Relaxed point defects in Ga4SnSb2S (I-42m)

Each is one defect in a periodic cell, named by the atoms that it adds and removes. Nearby atoms may have rearranged, and its site needn't be the most stable one. Unless it was free, the lattice is the bulk crystal's, which may come from another functional.

One interstitial Sn atom (Ga24S6Sb12Sn7, charge -2), loosely relaxed in r2SCAN+rVV10:
49
Lattice="2.9845 -8.9536 -5.9552 2.9845 8.9536 -5.9552 8.9536 -2.9845 5.9552" pbc="T T T"
Sb 5.982 -3.016 -9.03
Ga 4.178 -1.672 -7.809
Ga 7.445 1.532 -7.611
Ga 10.389 -1.496 -7.418
Ga 4.53 4.558 -7.387
Ga 7.241 -4.353 -7.182
S 5.938 -6.004 -5.993
S 11.794 -0.11 -5.963
Sn 14.882 -2.972 -5.923
Sn 8.919 -2.966 -5.827
S 4.461 -0.819 -5.756
Sn 3.239 2.944 -5.775
Sn 6.556 0.386 -5.515
Ga 7.472 -7.429 -4.677
Ga 10.482 -4.666 -4.689
Ga 4.536 -4.441 -4.722
Ga 7.437 4.55 -4.572
Ga 4.57 7.412 -4.576
Ga 13.332 -1.413 -4.519
Ga 10.499 1.432 -4.512
Ga 7.767 -1.413 -4.152
Ga 4.814 1.691 -4.14
Sb 6.023 -8.912 -3.085
Sb 2.993 -5.841 -3.088
Sb 11.747 -2.961 -3.149
Sb 8.913 -5.987 -3.03
Sb 5.985 -2.975 -3.01
Sb 3.02 0.106 -2.978
Sb 9.264 0.051 -2.661
Sb 6.071 3.356 -2.652
Ga 10.112 -7.743 -1.496
Ga 4.408 -1.529 -1.48
Ga 10.412 4.443 -1.466
Ga 7.538 -4.388 -1.416
Ga 1.484 1.534 -1.435
Ga 7.619 1.648 -1.435
Ga 10.661 -1.618 -1.168
Sn 11.747 -6.205 -0.281
Sn 6 -5.978 -0.067
Sn 6.057 -0.003 -0.132
S 3.021 -2.955 -0.033
S 9.03 -2.995 0.005
S 9.077 2.978 -0.001
Ga 10.568 -4.433 1.318
Ga 7.581 -1.546 1.349
Ga 10.449 1.474 1.344
Sb 9.008 -5.905 2.933
Sb 5.993 -2.939 2.935
Sb 8.933 0.02 2.939

One interstitial Sn atom (Ga24S6Sb12Sn7, charge +1, atomic moments summing to 0.6 μB), loosely relaxed in r2SCAN+rVV10:
49
Lattice="2.9845 -8.9536 -5.9552 2.9845 8.9536 -5.9552 8.9536 -2.9845 5.9552" pbc="T T T"
Sb 6.022 -3.01 -8.84
Ga 10.451 -1.495 -7.477
Ga 4.589 4.555 -7.473
Ga 7.468 1.472 -7.425
Ga 7.349 -4.683 -7.348
Ga 4.672 -1.304 -7.13
Sn 8.787 -2.935 -6.103
Sn 3.123 2.889 -6.093
S 5.945 -6.045 -5.952
S 11.773 -0.199 -5.889
S 6.142 0.148 -5.858
Sn 8.96 2.989 -5.942
Ga 7.423 -7.439 -4.568
Ga 4.565 -4.598 -4.568
Ga 10.336 -4.383 -4.637
Ga 13.359 -1.522 -4.559
Ga 10.483 1.369 -4.557
Ga 7.359 4.556 -4.592
Ga 4.499 7.37 -4.576
Ga 7.406 -1.42 -4.52
Ga 4.583 1.43 -4.527
Sb 5.952 -8.969 -3.037
Sb 2.99 -6.011 -3.04
Sn 11.919 -5.98 -2.994
Sb 5.933 -2.985 -3.003
Sb 2.982 -0.002 -3.015
Sb 8.96 -0.026 -2.979
Sb 5.955 3.018 -3.005
Sb 8.848 -5.944 -2.906
Sb 11.917 -2.954 -2.887
Ga 10.336 4.333 -1.553
Ga 7.542 1.588 -1.518
Ga 7.455 -4.345 -1.375
Ga 4.38 -1.567 -1.442
Ga 10.318 -1.547 -1.374
Ga 1.552 1.456 -1.381
Ga 10.207 -7.674 -1.227
S 8.954 2.965 -0.192
Sn 5.979 0.03 -0.102
Sn 11.859 5.86 -0.068
Sn 11.907 -6.001 0.042
S 2.96 -2.986 -0.043
S 8.923 -2.952 0.006
Ga 10.345 -4.377 1.383
Ga 7.478 -1.514 1.374
Ga 10.57 1.364 1.357
Sb 8.965 -6.009 2.894
Sb 5.955 -2.995 2.905
Sb 8.941 -0.085 3.042

One interstitial Sn atom (Ga24S6Sb12Sn7, charge +3, atomic moments summing to 0.6 μB), relaxed in r2SCAN+rVV10:
49
Lattice="2.9845 -8.9536 -5.9552 2.9845 8.9536 -5.9552 8.9536 -2.9845 5.9552" pbc="T T T"
Sb 8.93 -0.034 -8.968
Sb 6.042 -3.002 -8.917
Ga 10.494 -1.48 -7.459
Ga 7.374 -4.66 -7.364
Ga 7.423 1.439 -7.434
Ga 4.583 4.591 -7.447
Ga 4.69 -1.312 -7.238
Sn 8.796 -2.896 -6.076
Sn 3.138 2.869 -6.094
S 5.959 -6.025 -5.961
Sn 8.936 2.959 -5.967
Sn 2.946 -3.027 -5.876
S 11.808 -0.138 -5.899
S 6.057 0.081 -5.888
Ga 7.406 -7.472 -4.59
Ga 4.595 -4.61 -4.559
Ga 10.361 -4.4 -4.634
Ga 13.387 -1.464 -4.58
Ga 7.366 4.55 -4.603
Ga 4.53 7.411 -4.624
Ga 7.384 -1.402 -4.494
Ga 4.584 1.411 -4.507
Ga 10.472 1.393 -4.546
Sb 2.973 -5.983 -3.019
Sb 5.939 -2.994 -2.993
Sb 2.972 -0.01 -3.014
Sb 8.947 -0.002 -2.958
Sb 5.988 2.999 -2.995
Sb 8.932 5.933 -3.029
Sb 8.842 -5.99 -2.932
Sn 11.921 -6.004 -2.875
Sb 11.944 -2.924 -2.924
Ga 4.365 -1.581 -1.452
Ga 10.352 4.354 -1.502
Ga 7.476 -4.367 -1.381
Ga 10.303 -1.558 -1.381
Ga 1.582 1.504 -1.399
Ga 7.537 1.583 -1.448
Ga 10.204 -7.709 -1.282
Sn 5.962 -0.008 -0.1
S 8.966 2.971 -0.063
Sn 11.879 5.919 -0.08
S 2.963 -2.985 -0.036
S 8.918 -2.975 -0.004
Ga 10.524 1.398 1.278
Ga 10.316 -4.363 1.395
Ga 7.451 -1.561 1.361
Sb 8.949 -6.002 2.92
Sb 8.924 -0.101 3

One interstitial Sn atom (Ga24S6Sb12Sn7, charge -1, atomic moments summing to 0.6 μB), loosely relaxed in r2SCAN+rVV10:
49
Lattice="2.9845 -8.9536 -5.9552 2.9845 8.9536 -5.9552 8.9536 -2.9845 5.9552" pbc="T T T"
Sb 5.999 -3.022 -9.015
Ga 4.202 -1.656 -7.796
Ga 7.477 1.558 -7.636
Ga 10.435 -1.482 -7.411
Ga 4.562 4.56 -7.392
Ga 7.29 -4.435 -7.249
S 5.947 -5.988 -5.99
S 11.834 -0.072 -5.982
Sn 14.876 -2.978 -5.912
Sn 8.888 -2.941 -5.883
Sn 3.18 2.981 -5.832
S 4.382 -0.704 -5.742
Sn 6.539 0.385 -5.568
Ga 7.475 -7.41 -4.668
Ga 10.464 -4.603 -4.68
Ga 4.55 -4.425 -4.71
Ga 7.444 4.548 -4.577
Ga 4.576 7.421 -4.563
Ga 13.345 -1.382 -4.539
Ga 10.502 1.427 -4.519
Ga 7.702 -1.415 -4.146
Ga 4.62 1.653 -4.144
Sb 11.793 -2.951 -3.161
Sb 6.053 -8.916 -3.077
Sb 3.006 -5.833 -3.101
Sb 8.939 -5.978 -3.039
Sb 5.99 -3 -2.981
Sb 2.966 0.043 -2.904
Sb 9.27 0.013 -2.694
Sb 6.096 3.227 -2.726
Ga 10.182 -7.719 -1.523
Ga 10.411 4.433 -1.454
Ga 7.575 -4.406 -1.412
Ga 4.437 -1.554 -1.445
Ga 1.477 1.546 -1.395
Ga 7.655 1.594 -1.415
Ga 10.652 -1.653 -1.194
Sn 11.758 -6.16 -0.237
Sn 6.013 -5.97 -0.066
Sn 6.058 -0.004 -0.102
S 3.021 -2.959 -0.013
S 9.026 -2.996 0.014
S 9.037 3.008 0.003
Ga 10.427 1.528 1.34
Ga 10.512 -4.442 1.356
Ga 7.58 -1.555 1.367
Sb 5.998 -2.956 2.944
Sb 8.968 0.006 2.928
Sb 8.992 -5.935 2.954

One interstitial Ga atom (Ga25S6Sb12Sn6, charge +3), relaxed in r2SCAN+rVV10:
49
Lattice="2.9845 -8.9536 -5.9552 2.9845 8.9536 -5.9552 8.9536 -2.9845 5.9552" pbc="T T T"
Sb 5.92 2.993 -8.952
Sb 6.033 -2.972 -8.927
Sb 8.929 -0.061 -8.929
Ga 7.392 -4.643 -7.35
Ga 10.495 -1.512 -7.396
Ga 7.408 1.445 -7.435
Ga 4.542 4.604 -7.403
Ga 4.691 -1.314 -7.319
S 5.952 -6.036 -5.961
Sn 8.878 -2.993 -5.955
Sn 3.054 2.932 -6.006
Sn 8.946 2.963 -5.981
S 11.817 -0.115 -5.897
S 6.039 0.063 -5.912
Ga 7.401 -7.493 -4.573
Ga 4.563 -4.608 -4.591
Ga 10.514 -4.552 -4.578
Ga 13.377 -1.448 -4.57
Ga 7.379 4.555 -4.609
Ga 4.54 7.426 -4.635
Ga 7.385 -1.414 -4.509
Ga 4.577 1.414 -4.522
Ga 10.469 1.405 -4.54
Sb 5.929 -3.006 -3.018
Sb 2.977 -0.026 -3.036
Sb 8.936 -0.003 -2.966
Sb 5.988 3.001 -3.011
Sb 8.878 -6.029 -2.936
Sb 11.961 -2.944 -2.922
Ga 11.913 -6.033 -2.785
Ga 4.373 -1.587 -1.465
Ga 7.521 1.578 -1.459
Ga 10.376 4.381 -1.517
Ga 7.489 -4.379 -1.42
Ga 10.305 -1.55 -1.381
Ga 1.59 1.513 -1.434
Ga 10.203 -7.708 -1.316
Sn 5.955 -0.011 -0.102
S 8.98 2.977 -0.084
Sn 11.906 -6.01 -0.026
S 2.967 -2.977 -0.037
S 8.908 -2.978 -0.023
Ga 10.335 -4.371 1.339
Ga 10.403 1.517 1.346
Ga 7.456 -1.55 1.362
Sb 8.966 -5.986 2.904
Sb 5.947 -3.007 2.928
Sb 8.898 -0.067 3.011
Sn 8.9 -3.002 5.874

One interstitial Ga atom (Ga25S6Sb12Sn6, charge +1), relaxed in r2SCAN+rVV10:
49
Lattice="2.9845 -8.9536 -5.9552 2.9845 8.9536 -5.9552 8.9536 -2.9845 5.9552" pbc="T T T"
Sb 5.988 -3.022 -8.926
Ga 10.49 -1.449 -7.461
Ga 4.582 4.55 -7.454
Ga 7.363 -4.621 -7.392
Ga 7.406 1.425 -7.396
Ga 4.592 -1.376 -7.282
Sn 8.832 -2.915 -6.097
Sn 3.088 2.891 -6.092
S 5.967 -6.004 -5.972
Sn 8.941 2.963 -5.962
S 5.953 5.958 -5.98
S 11.852 -0.095 -5.932
S 6.016 0.04 -5.916
Ga 7.402 -7.432 -4.573
Ga 4.573 -4.587 -4.559
Ga 10.35 -4.413 -4.625
Ga 13.364 -1.474 -4.562
Ga 7.382 4.54 -4.572
Ga 4.521 7.389 -4.578
Ga 7.394 -1.423 -4.532
Ga 4.562 1.421 -4.54
Ga 10.483 1.39 -4.546
Sb 5.946 -8.956 -3.013
Sb 2.996 -5.999 -3.024
Sb 8.899 -5.952 -2.971
Sb 5.948 -2.988 -2.991
Sb 11.899 -2.984 -2.974
Sb 2.976 0.002 -3
Sb 8.946 -0.017 -2.964
Sb 5.972 2.985 -2.988
Sb 11.923 2.957 -3.008
Sb 8.95 5.939 -3.004
Ga 11.923 -5.985 -2.923
Ga 7.486 -4.397 -1.406
Ga 4.377 -1.575 -1.441
Ga 10.334 -1.589 -1.409
Ga 1.547 1.512 -1.409
Ga 7.532 1.566 -1.435
Ga 10.338 4.343 -1.446
Ga 10.284 -7.618 -1.339
Sn 5.96 -0.012 -0.056
Sn 11.911 -5.999 0.048
S 8.928 -2.987 0.002
S 8.938 2.964 -0.013
Sn 11.892 5.915 -0.046
Ga 10.528 1.404 1.333
Ga 10.345 -4.395 1.417
Ga 7.49 -1.555 1.393
Sb 8.962 -0.04 2.977

One interstitial Ga atom (Ga25S6Sb12Sn6, charge +2, atomic moments summing to 0.6 μB), relaxed in r2SCAN+rVV10:
49
Lattice="2.9845 -8.9536 -5.9552 2.9845 8.9536 -5.9552 8.9536 -2.9845 5.9552" pbc="T T T"
Sb 8.93 -0.034 -8.951
Sb 6.011 -2.997 -8.919
Ga 7.38 -4.629 -7.369
Ga 10.484 -1.485 -7.425
Ga 7.41 1.439 -7.422
Ga 4.563 4.578 -7.433
Ga 4.651 -1.339 -7.292
S 5.958 -6.02 -5.969
Sn 8.865 -2.967 -6.011
Sn 3.067 2.921 -6.044
Sn 8.941 2.968 -5.975
S 11.833 -0.109 -5.916
S 6.034 0.055 -5.913
Ga 7.402 -7.461 -4.573
Ga 4.568 -4.601 -4.576
Ga 10.456 -4.501 -4.593
Ga 13.369 -1.467 -4.567
Ga 7.374 4.548 -4.593
Ga 4.527 7.403 -4.603
Ga 7.391 -1.423 -4.518
Ga 4.569 1.42 -4.532
Ga 10.474 1.4 -4.549
Sb 2.962 -5.981 -3.014
Sb 8.89 -5.992 -2.952
Sb 5.934 -2.998 -3.004
Sb 2.974 -0.012 -3.024
Sb 8.946 -0.009 -2.971
Sb 5.979 2.995 -3
Sb 11.933 -2.962 -2.938
Ga 11.924 -6.011 -2.82
Ga 4.371 -1.579 -1.454
Ga 7.53 1.572 -1.454
Ga 10.357 4.372 -1.491
Ga 7.49 -4.386 -1.415
Ga 10.321 -1.565 -1.394
Ga 1.57 1.515 -1.423
Ga 10.235 -7.674 -1.329
Sn 5.958 -0.008 -0.084
S 8.965 2.97 -0.052
Sn 11.892 5.932 -0.065
Sn 11.908 -6.006 0.009
S 2.964 -2.986 -0.032
S 8.918 -2.983 -0.012
Ga 10.453 1.477 1.337
Ga 10.333 -4.386 1.376
Ga 7.47 -1.553 1.374
Sb 8.947 -5.993 2.925
Sb 5.949 -3.007 2.933
Sb 8.929 -0.053 2.99

S in place of one Sn atom (Ga24S7Sb12Sn5, charge +1, atomic moments summing to 0.6 μB), loosely relaxed in r2SCAN+rVV10:
48
Lattice="2.9845 -8.9536 -5.9552 2.9845 8.9536 -5.9552 8.9536 -2.9845 5.9552" pbc="T T T"
Sb 5.965 -2.945 -8.979
Sb 8.888 -0.004 -8.995
Ga 7.371 -4.528 -7.392
Ga 4.551 -1.413 -7.39
Ga 10.462 -1.417 -7.405
Ga 7.385 1.416 -7.37
Ga 4.561 4.494 -7.384
Sn 2.995 -2.978 -5.967
Sn 8.941 -2.99 -5.953
S 14.882 -2.961 -5.96
Sn 2.99 2.963 -5.951
S 5.921 -5.998 -5.942
S 5.945 0.009 -5.94
Ga 13.376 -1.439 -4.657
Ga 4.509 7.399 -4.682
Ga 10.505 -4.561 -4.551
Ga 7.388 -7.394 -4.535
Ga 4.547 -4.533 -4.543
Ga 7.386 -1.417 -4.546
Ga 4.521 1.435 -4.484
Ga 10.506 1.455 -4.503
Ga 7.432 4.503 -4.503
Sb 2.997 -6.015 -3.038
Sb 8.948 -5.967 -2.978
Sb 5.976 -2.981 -2.979
Sb 11.98 -3 -3.047
Sb 8.955 0.002 -2.977
Sb 2.953 -0.042 -2.91
Sb 5.972 2.985 -2.94
Ga 10.426 -1.55 -1.473
Ga 10.35 -7.51 -1.394
Ga 7.54 -4.398 -1.423
Ga 4.433 -1.592 -1.394
Ga 1.5 1.519 -1.378
Ga 7.567 1.576 -1.403
Ga 10.425 4.453 -1.366
S 8.947 -8.941 -0.015
Sn 5.989 -5.972 -0.009
S 3.016 -3.02 -0.009
S 8.988 -2.973 -0.023
Sn 5.977 0.012 0.004
S 9.003 2.993 0.05
Ga 10.389 -4.397 1.397
Ga 7.546 -1.571 1.393
Ga 10.396 1.504 1.46
Sb 9.002 -5.937 3.024
Sb 5.999 -2.954 3.011
Sb 8.901 -0.028 3.034

S in place of one Ga atom (Ga23S7Sb12Sn6, charge +1), relaxed in r2SCAN+rVV10:
48
Lattice="2.9845 -8.9536 -5.9552 2.9845 8.9536 -5.9552 8.9536 -2.9845 5.9552" pbc="T T T"
Sb 5.961 -2.937 -8.856
S 7.615 1.594 -7.674
Ga 7.459 -4.519 -7.412
Ga 10.451 -1.431 -7.337
Ga 4.535 4.463 -7.334
Ga 4.532 -1.432 -7.243
S 5.998 -5.932 -6.035
Sn 14.873 -2.978 -5.976
S 11.964 -0.047 -5.961
Sn 8.895 -2.957 -5.883
Sn 2.99 2.92 -5.88
S 5.903 5.982 -5.917
S 5.776 -0.152 -5.712
Ga 7.542 -7.248 -4.707
Ga 4.679 -4.43 -4.674
Ga 10.473 1.292 -4.586
Ga 7.303 4.486 -4.597
Ga 10.592 -4.458 -4.542
Ga 13.398 -1.468 -4.465
Ga 7.283 -1.432 -4.473
Ga 4.474 7.464 -4.488
Ga 4.464 1.296 -4.439
Sb 6.158 -8.811 -3.12
Sb 3.131 -5.816 -3.099
Sb 9.034 -5.925 -3.008
Sb 8.936 -0.059 -2.969
Sb 5.944 2.924 -2.99
Sb 11.882 2.886 -3.004
Sb 8.878 5.934 -3.017
Sb 5.955 -2.998 -2.897
Sb 11.973 -2.969 -2.875
Sb 2.879 -0.05 -2.893
Ga 10.351 -7.587 -1.453
Ga 7.603 -4.398 -1.452
Ga 7.577 1.577 -1.452
Ga 10.356 4.382 -1.45
Ga 4.339 -1.593 -1.386
Ga 10.361 -1.567 -1.369
Ga 1.492 1.58 -1.413
Sn 5.997 -0.026 -0.083
Sn 11.85 -6.012 -0.028
Sn 6.04 -5.942 -0.034
S 8.936 -3.008 0.039
S 8.962 3.005 0.01
Ga 10.344 -4.463 1.448
Ga 7.492 -1.566 1.421
Ga 10.427 1.606 1.415
Sb 8.953 0.015 2.934

Sb in place of one Ga atom (Ga23S6Sb13Sn6, charge +1, atomic moments summing to 0.6 μB), relaxed in r2SCAN+rVV10:
48
Lattice="2.9845 -8.9536 -5.9552 2.9845 8.9536 -5.9552 8.9536 -2.9845 5.9552" pbc="T T T"
Sb 5.983 -2.926 -8.902
Sb 7.344 1.287 -7.489
Ga 7.434 -4.509 -7.414
Ga 10.521 -1.458 -7.381
Ga 4.538 4.519 -7.36
Ga 4.481 -1.462 -7.327
S 5.995 -5.924 -6.022
S 11.933 -0.027 -5.977
Sn 14.892 -2.98 -5.934
Sn 8.919 -2.945 -5.938
Sn 2.991 2.96 -5.927
S 5.949 5.954 -5.947
S 5.662 -0.242 -5.622
Ga 7.541 -7.248 -4.709
Ga 4.652 -4.432 -4.662
Ga 10.572 -4.456 -4.553
Ga 7.376 4.516 -4.565
Ga 7.352 -1.449 -4.453
Ga 13.361 -1.417 -4.522
Ga 10.507 1.358 -4.546
Ga 4.554 7.422 -4.545
Ga 4.439 1.39 -4.415
Sb 6.231 -8.948 -3.196
Sb 3.008 -5.789 -3.141
Sb 9.026 -5.928 -3.01
Sb 8.951 -0.019 -2.953
Sb 11.907 2.938 -2.974
Sb 5.97 2.966 -2.977
Sb 8.953 5.933 -2.999
Sb 5.96 -3.004 -2.903
Sb 11.954 -2.939 -2.916
Sb 2.887 -0.019 -2.884
Ga 10.348 -7.588 -1.455
Ga 7.582 -4.419 -1.444
Ga 4.363 -1.573 -1.395
Ga 10.358 -1.566 -1.373
Ga 1.489 1.585 -1.386
Ga 7.575 1.595 -1.435
Ga 10.385 4.398 -1.419
Sn 6.016 -0.024 -0.071
Sn 6.027 -5.962 -0.001
Sn 11.842 -6.004 -0.03
S 8.942 -3.01 0.027
S 8.962 3.013 0.01
Ga 10.358 -4.435 1.449
Ga 7.531 -1.564 1.421
Ga 10.424 1.606 1.407
Sb 8.968 0.022 2.944

Ga in place of one S atom (Ga25S5Sb12Sn6, charge +1), relaxed in r2SCAN+rVV10:
48
Lattice="2.9845 -8.9536 -5.9552 2.9845 8.9536 -5.9552 8.9536 -2.9845 5.9552" pbc="T T T"
Sb 5.925 -3.048 -8.985
Ga 7.356 1.378 -7.616
Ga 4.635 -1.315 -7.517
Ga 10.45 -1.46 -7.388
Ga 4.497 4.457 -7.364
Ga 7.322 -4.476 -7.284
Ga 5.989 0.009 -5.963
Sn 8.832 2.848 -5.995
S 5.932 5.9 -5.957
S 5.933 -5.968 -5.924
Sn 14.862 -3.032 -5.918
Sn 8.814 -2.853 -5.87
Sn 3.098 2.845 -5.832
Ga 7.416 -7.405 -4.598
Ga 4.54 -4.465 -4.587
Ga 10.451 -4.538 -4.564
Ga 13.283 -1.4 -4.592
Ga 4.523 7.316 -4.578
Ga 10.476 1.392 -4.548
Ga 7.366 4.467 -4.538
Ga 7.351 -1.285 -4.262
Ga 4.681 1.349 -4.265
Sb 5.985 -9.012 -3.091
Sb 2.94 -5.934 -3.089
Sb 8.921 -5.98 -2.987
Sb 11.879 -2.991 -3.04
Sb 11.931 2.943 -2.993
Sb 8.907 5.914 -2.972
Sb 5.938 -3.004 -2.903
Sb 2.941 0.001 -2.883
Sb 9.062 0.002 -2.809
Sb 5.978 3.05 -2.801
Ga 10.367 -7.52 -1.414
Ga 7.495 -4.483 -1.377
Ga 7.581 1.588 -1.356
Ga 10.372 4.379 -1.435
Ga 10.438 -1.661 -1.274
Ga 4.352 -1.599 -1.349
Ga 1.492 1.558 -1.337
S 8.907 -8.948 -0.058
Sn 11.972 -5.871 -0.101
Sn 5.998 -0.033 -0.028
S 8.968 2.988 0.048
S 8.924 -3.036 0.066
Ga 10.407 -4.419 1.441
Ga 7.489 -1.602 1.446
Ga 10.339 1.479 1.418
Sb 8.916 -0.042 3.004

Ga in place of one S atom (Ga25S5Sb12Sn6, charge +3), relaxed in r2SCAN+rVV10:
48
Lattice="2.9845 -8.9536 -5.9552 2.9845 8.9536 -5.9552 8.9536 -2.9845 5.9552" pbc="T T T"
Sb 5.988 -3.042 -8.995
Ga 7.276 1.308 -7.551
Ga 4.658 -1.327 -7.533
Ga 10.488 -1.421 -7.39
Ga 4.511 4.528 -7.404
Ga 7.356 -4.485 -7.292
Sn 3.077 -2.88 -6.018
Sn 8.824 2.887 -5.987
S 5.983 -5.985 -5.948
Sn 8.888 -2.888 -5.9
Sn 3.077 2.934 -5.887
Ga 6.009 0.012 -5.778
Ga 7.451 -7.405 -4.587
Ga 10.524 -4.553 -4.572
Ga 4.593 -4.529 -4.602
Ga 13.33 -1.391 -4.589
Ga 10.549 1.39 -4.636
Ga 7.339 4.562 -4.6
Ga 4.55 7.378 -4.581
Ga 4.543 1.44 -4.278
Ga 7.432 -1.424 -4.24
Sb 6.004 -8.965 -3.05
Sb 2.964 -5.915 -3.061
Sb 8.966 -5.948 -2.991
Sb 11.916 -2.96 -3.032
Sb 8.909 5.947 -3.011
Sb 5.938 -3.057 -2.901
Sb 2.92 -0.012 -2.909
Sb 9.087 0.05 -2.908
Sb 6.007 3.071 -2.899
Ga 10.431 -7.505 -1.461
Ga 10.377 4.405 -1.489
Ga 7.564 -4.475 -1.357
Ga 4.383 -1.566 -1.392
Ga 1.51 1.581 -1.352
Ga 7.579 1.592 -1.421
Ga 10.453 -1.616 -1.313
S 8.973 -8.929 -0.081
Sn 6.014 -0.004 -0.059
S 2.955 -2.994 -0.048
S 8.94 -2.994 0.019
S 8.984 3.005 -0.029
Sn 11.886 5.938 0.002
Ga 10.395 -4.386 1.385
Ga 7.493 -1.565 1.416
Ga 10.33 1.563 1.389
Sb 8.947 -5.983 2.896
Sb 8.977 -0.027 2.951

Ga in place of one S atom (Ga25S5Sb12Sn6, charge -1), relaxed in r2SCAN+rVV10:
48
Lattice="2.9845 -8.9536 -5.9552 2.9845 8.9536 -5.9552 8.9536 -2.9845 5.9552" pbc="T T T"
Sn 5.943 0.005 -11.855
Sb 5.9 -2.993 -8.987
Ga 7.329 -4.464 -7.371
Ga 4.521 -1.381 -7.421
Ga 10.443 -1.416 -7.387
Ga 7.412 1.418 -7.418
Ga 4.579 4.481 -7.359
Ga 5.964 0.019 -6.137
S 5.949 -5.95 -5.998
Sn 8.799 -2.854 -5.915
Sn 3.144 2.842 -5.883
S 5.965 5.954 -5.914
Ga 7.436 -7.393 -4.648
Ga 10.459 -4.511 -4.621
Ga 4.524 -4.448 -4.633
Ga 10.511 1.426 -4.55
Ga 13.355 -1.381 -4.501
Ga 7.422 4.501 -4.549
Ga 4.548 7.402 -4.503
Ga 7.257 -1.252 -4.356
Ga 4.732 1.265 -4.342
Sb 11.89 -3.009 -3.064
Sb 6.016 -8.882 -3.046
Sb 8.947 -5.958 -3.038
Sb 3.061 -5.913 -3.035
Sb 11.953 2.95 -2.954
Sb 8.93 5.953 -2.952
Sb 5.971 -3.018 -2.934
Sb 2.965 -0.007 -2.909
Sb 9.044 -0.007 -2.911
Sb 5.983 3.044 -2.888
Ga 10.325 -7.551 -1.444
Ga 7.593 -4.425 -1.375
Ga 4.39 -1.607 -1.385
Ga 10.481 -1.61 -1.363
Ga 1.496 1.561 -1.389
Ga 7.593 1.587 -1.428
Ga 10.407 4.413 -1.412
Sn 5.99 -5.982 -0.064
Sn 11.891 -5.948 -0.147
Sn 6.015 -0.014 -0.077
S 8.931 -8.956 -0.026
S 8.985 -2.986 0.03
S 8.978 2.991 0.001
Ga 10.433 -4.451 1.43
Ga 7.501 -1.568 1.42
Ga 10.415 1.487 1.37
Sb 8.939 -0.005 2.956

Ga in place of one S atom (Ga25S5Sb12Sn6, charge -3), relaxed in r2SCAN+rVV10:
48
Lattice="2.9845 -8.9536 -5.9552 2.9845 8.9536 -5.9552 8.9536 -2.9845 5.9552" pbc="T T T"
Sb 5.898 -3.01 -8.93
Ga 10.415 -1.48 -7.357
Ga 4.63 -1.323 -7.361
Ga 4.527 4.496 -7.355
Ga 7.362 -4.506 -7.324
Ga 7.289 1.347 -7.339
Sn 8.93 2.922 -6
S 5.925 -5.989 -5.942
Sn 14.862 -3 -5.859
Ga 5.961 -0.009 -5.869
S 11.874 -0.045 -5.934
S 5.966 5.964 -5.942
Sn 8.906 -3.017 -5.847
Sn 3.008 2.966 -5.846
Ga 7.409 -7.435 -4.568
Ga 10.505 -4.594 -4.582
Ga 4.495 -4.464 -4.581
Ga 7.359 -1.386 -4.527
Ga 4.588 1.374 -4.52
Ga 10.438 1.383 -4.497
Ga 7.387 4.479 -4.536
Ga 4.535 7.366 -4.484
Ga 13.302 -1.425 -4.447
Sb 5.957 -8.917 -2.971
Sb 8.938 -5.99 -2.972
Sb 3.017 -5.943 -2.992
Sb 11.888 -3.061 -2.97
Sb 11.939 2.957 -2.982
Sb 8.921 5.954 -2.969
Sb 6.009 -3.027 -2.948
Sb 8.979 -0.103 -2.908
Sb 2.95 0.046 -2.933
Sb 5.897 3.006 -2.93
Ga 4.401 -1.583 -1.456
Ga 7.537 1.554 -1.494
Ga 10.303 -7.577 -1.367
Ga 1.48 1.517 -1.358
Ga 10.399 4.412 -1.425
Ga 7.531 -4.441 -1.34
Ga 10.463 -1.57 -1.348
Sn 11.924 -5.937 -0.144
Sn 5.982 -0.009 -0.062
S 8.969 -2.983 0.042
S 8.948 2.963 -0.035
Ga 10.431 -4.436 1.422
Ga 7.503 -1.553 1.424
Ga 10.354 1.539 1.384
Sb 8.921 0.002 3.007

Ga in place of one S atom (Ga25S5Sb12Sn6, charge +2, atomic moments summing to 0.6 μB), relaxed in r2SCAN+rVV10:
48
Lattice="2.9845 -8.9536 -5.9552 2.9845 8.9536 -5.9552 8.9536 -2.9845 5.9552" pbc="T T T"
Sb 5.943 -3.055 -8.976
Ga 7.325 1.349 -7.575
Ga 4.621 -1.341 -7.511
Ga 10.466 -1.449 -7.375
Ga 4.498 4.483 -7.371
Ga 7.332 -4.491 -7.281
Sn 3.023 -2.897 -6.028
Sn 8.831 2.866 -5.98
S 5.926 5.917 -5.96
S 5.946 -5.984 -5.928
Sn 14.861 -3.037 -5.923
Sn 8.84 -2.878 -5.876
Ga 5.982 0.012 -5.895
Sn 3.078 2.873 -5.853
Ga 7.421 -7.412 -4.586
Ga 10.476 -4.557 -4.559
Ga 4.56 -4.496 -4.586
Ga 13.306 -1.404 -4.576
Ga 10.504 1.384 -4.574
Ga 7.346 4.501 -4.553
Ga 4.529 7.336 -4.561
Ga 7.372 -1.353 -4.255
Ga 4.605 1.377 -4.263
Sb 5.99 -8.998 -3.057
Sb 2.95 -5.927 -3.067
Sb 8.929 -5.973 -2.981
Sb 11.886 -2.986 -3.03
Sb 11.922 2.945 -3.009
Sb 8.9 5.918 -2.975
Sb 5.929 -3.027 -2.895
Sb 2.918 -0.015 -2.886
Sb 9.056 0.018 -2.85
Sb 5.981 3.048 -2.84
Ga 10.379 -7.526 -1.427
Ga 7.52 -4.477 -1.364
Ga 4.348 -1.595 -1.356
Ga 7.568 1.584 -1.375
Ga 10.363 4.379 -1.446
Ga 10.429 -1.647 -1.291
Ga 1.489 1.564 -1.334
S 8.93 -8.949 -0.052
S 8.92 -3.022 0.049
Sn 5.993 -0.031 -0.033
S 8.968 2.984 0.023
Ga 10.383 -4.41 1.425
Ga 7.478 -1.597 1.44
Ga 10.326 1.505 1.416
Sb 8.93 -0.045 2.988
